Relaxed crystal structures

Ba2SnNbO6 (Fm-3m), relaxed in r2SCAN:
{"group": "Fm-3m", "cell": {"a": 8.275}, "sites": [["Ba", "8c", 0.25, 0.25, 0.25], ["Sn", "4a", 0, 0, 0], ["Nb", "4b", 0.5, 0.5, 0.5], ["O", "24e", 0.25, 0, 0]]}

Ba2PbNbO6 (Fm-3m), relaxed in r2SCAN:
{"group": "Fm-3m", "cell": {"a": 8.554}, "sites": [["Ba", "8c", 0.25, 0.25, 0.25], ["Pb", "4a", 0, 0, 0], ["Nb", "4b", 0.5, 0.5, 0.5], ["O", "24e", 0.2681, 0, 0]]}

KBaNb2N4 (P4mm), relaxed in r2SCAN:
{"group": "P4mm", "cell": {"a": 4.074, "c": 8.103}, "sites": [["Ba", "1b", 0.5, 0.5, 0.151], ["K", "1a", 0, 0, 0.8448], ["Nb", "1a", 0, 0, 0.4316], ["Nb", "1b", 0.5, 0.5, 0.5919], ["N", "2c", 0.5, 0, 0.5057], ["N", "1a", 0, 0, 0.2036], ["N", "1b", 0.5, 0.5, 0.8148]]}

KBaNb2N4 (P21/m), relaxed in r2SCAN:
{"group": "P2_1/m", "cell": {"a": 7.884, "b": 4.204, "c": 8.162, "beta": 90.86}, "sites": [["Ba", "2e", 0.1334, 0.25, 0.847], ["K", "2e", 0.6205, 0.25, 0.8456], ["Nb", "2e", 0.1222, 0.25, 0.4137], ["Nb", "2e", 0.6272, 0.25, 0.4293], ["N", "2e", 0.1057, 0.25, 0.1887], ["N", "2e", 0.6365, 0.25, 0.2078], ["N", "2e", 0.3708, 0.25, 0.5047], ["N", "2e", 0.882, 0.25, 0.5315]]}

Ba2HfNbN4 (P4mm), relaxed in r2SCAN:
{"group": "P4mm", "cell": {"a": 4.114, "c": 8.259}, "sites": [["Ba", "1b", 0.5, 0.5, 0.158], ["Ba", "1a", 0, 0, 0.8509], ["Nb", "1a", 0, 0, 0.4183], ["Hf", "1b", 0.5, 0.5, 0.5817], ["N", "2c", 0.5, 0, 0.4937], ["N", "1a", 0, 0, 0.1941], ["N", "1b", 0.5, 0.5, 0.8213]]}

Ba2Nb5O5N4 (P4/mmm), relaxed in r2SCAN:
{"group": "P4/mmm", "cell": {"a": 4.168, "c": 12.535}, "sites": [["Ba", "2g", 0, 0, 0.3271], ["Nb", "1d", 0.5, 0.5, 0.5], ["Nb", "2h", 0.5, 0.5, 0.1762], ["Nb", "2f", 0, 0.5, 0], ["O", "1a", 0, 0, 0], ["N", "4i", 0, 0.5, 0.169], ["O", "2h", 0.5, 0.5, 0.3427], ["O", "2e", 0, 0.5, 0.5]]}

Ba2Nb5O8N (P4/mmm), relaxed in r2SCAN:
{"group": "P4/mmm", "cell": {"a": 4.174, "c": 12.279}, "sites": [["Ba", "2g", 0, 0, 0.3298], ["Nb", "1d", 0.5, 0.5, 0.5], ["Nb", "2h", 0.5, 0.5, 0.1639], ["Nb", "2f", 0, 0.5, 0], ["N", "1a", 0, 0, 0], ["O", "4i", 0, 0.5, 0.1752], ["O", "2h", 0.5, 0.5, 0.3401], ["O", "2e", 0, 0.5, 0.5]]}

Ba2ZrNb4O9 (P4/mmm), relaxed in r2SCAN:
{"group": "P4/mmm", "cell": {"a": 4.195, "c": 12.425}, "sites": [["Ba", "2g", 0, 0, 0.3325], ["Zr", "1d", 0.5, 0.5, 0.5], ["Nb", "2h", 0.5, 0.5, 0.1625], ["Nb", "2f", 0, 0.5, 0], ["O", "1a", 0, 0, 0], ["O", "4i", 0, 0.5, 0.1699], ["O", "2h", 0.5, 0.5, 0.3311], ["O", "2e", 0, 0.5, 0.5]]}

CsBa2Nb4N8 (I4/mmm), relaxed in r2SCAN:
{"group": "I4/mmm", "cell": {"a": 4.086, "c": 32.621}, "sites": [["Cs", "2a", 0, 0, 0], ["Ba", "4e", 0, 0, 0.2919], ["Nb", "4e", 0, 0, 0.3938], ["Nb", "4e", 0, 0, 0.1465], ["N", "4e", 0, 0, 0.4461], ["N", "4e", 0, 0, 0.2039], ["N", "8g", 0, 0.5, 0.1309]]}
